Relaxed crystal structures

B7PO12 (P1), relaxed in PBE:
{"group": "P1", "cell": {"a": 10.6, "b": 8.4, "c": 10.524, "alpha": 106.54, "beta": 117.82, "gamma": 111.35}, "sites": [["B", "1a", 0.039, 0.038, 0.891], ["B", "1a", 0.9008, 0.0842, 0.0098], ["B", "1a", 0.0286, 0.9024, 0.06], ["B", "1a", 0.1953, 0.0602, 0.768], ["B", "1a", 0.2582, -0.0383, 0.5802], ["B", "1a", 0.4912, 0.1855, 0.8852], ["B", "1a", 0.8122, 0.321, 0.0672], ["P", "1a", 0.005, 0.7324, 0.2359], ["O", "1a", 0.939, 0.9776, 0.0826], ["O", "1a", 0.08, 0.9333, 0.9651], ["O", "1a", 0.952, 0.1165, 0.9153], ["O", "1a", 0.0755, 0.0571, 0.7861], ["O", "1a", 0.804, 0.146, 0.0266], ["O", "1a", 0.0679, 0.7953, 0.1294], ["O", "1a", 0.4349, 0.0758, 0.721], ["O", "1a", 0.3716, 0.1756, 0.9095], ["O", "1a", 0.1381, -0.0469, 0.6033], ["O", "1a", 0.2073, 0.8596, 0.4193], ["O", "1a", 0.6655, 0.3131, 0.0252], ["O", "1a", -0.0276, 0.5067, 0.1635]]}

B6P2O11 (C2), relaxed in PBE:
{"group": "I2", "cell": {"a": 10.405, "b": 13.266, "c": 9.158, "beta": 139.47}, "sites": [["B", "4c", 0.0707, 0.0495, 0.9312], ["B", "4c", 0.1822, 0.0047, 0.7876], ["B", "4c", 0.191, 0.1767, 0.8733], ["P", "4c", 0.3364, 0.3129, 0.8147], ["O", "2a", 0, 0.0152, 0], ["O", "4c", 0.2295, 0.1043, 0.8004], ["O", "4c", 0.1108, 0.1498, 0.9373], ["O", "4c", 0.1056, 0.9769, 0.8552], ["O", "4c", 0.2132, 0.9352, 0.7056], ["O", "4c", 0.2345, 0.2759, 0.8844]]}

B7PO12 (P1), relaxed in PBE:
{"group": "P1", "cell": {"a": 10.686, "b": 7.83, "c": 10.352, "alpha": 101.89, "beta": 116.13, "gamma": 117.86}, "sites": [["B", "1a", 0.039, 0.038, 0.891], ["B", "1a", 0.9019, 0.121, -0.0016], ["P", "1a", 0.1557, 1.0983, 0.2013], ["B", "1a", 0.1802, 0.0304, 0.7527], ["B", "1a", 0.2688, 0.9821, 0.5814], ["B", "1a", 0.4888, 0.1989, 0.8811], ["B", "1a", 0.8066, 0.3408, 0.0647], ["B", "1a", 0.0767, 0.7586, 0.2638], ["O", "1a", 0.9994, 1.1281, 0.1449], ["O", "1a", 0.1473, 1.0456, 1.0332], ["O", "1a", 0.9185, 0.0724, 0.8739], ["O", "1a", 0.0468, -0.0044, 0.7609], ["O", "1a", 0.7828, 0.1599, -0.0271], ["O", "1a", 0.0307, 0.8322, 0.1534], ["O", "1a", 0.4457, 0.1111, 0.7241], ["O", "1a", 0.3572, 0.1631, 0.8959], ["O", "1a", 0.1344, 0.9353, 0.5949], ["O", "1a", 0.2307, 0.9089, 0.4284], ["O", "1a", 0.6615, 0.3296, 0.0255], ["O", "1a", 0.9776, 0.5327, 0.2042]]}

B3PO6 (C2), relaxed in PBE:
{"group": "I2", "cell": {"a": 10.902, "b": 11.003, "c": 12.106, "beta": 105.09}, "sites": [["B", "4c", 0.0716, 0.0495, 0.9333], ["B", "4c", 0.1533, 0.029, 0.769], ["B", "4c", 0.2232, 0.1928, 0.9006], ["P", "4c", 0.4124, 0.3444, 0.8825], ["O", "2a", 0, 0.0031, 0], ["O", "2b", 0, 0.9092, 0.5], ["O", "4c", 0.227, 0.132, 0.8012], ["O", "4c", 0.144, 0.1531, 0.9658], ["O", "4c", 0.0757, 0.9874, 0.8348], ["O", "4c", 0.1614, 0.9711, 0.671], ["O", "4c", 0.2976, 0.2926, 0.9377]]}
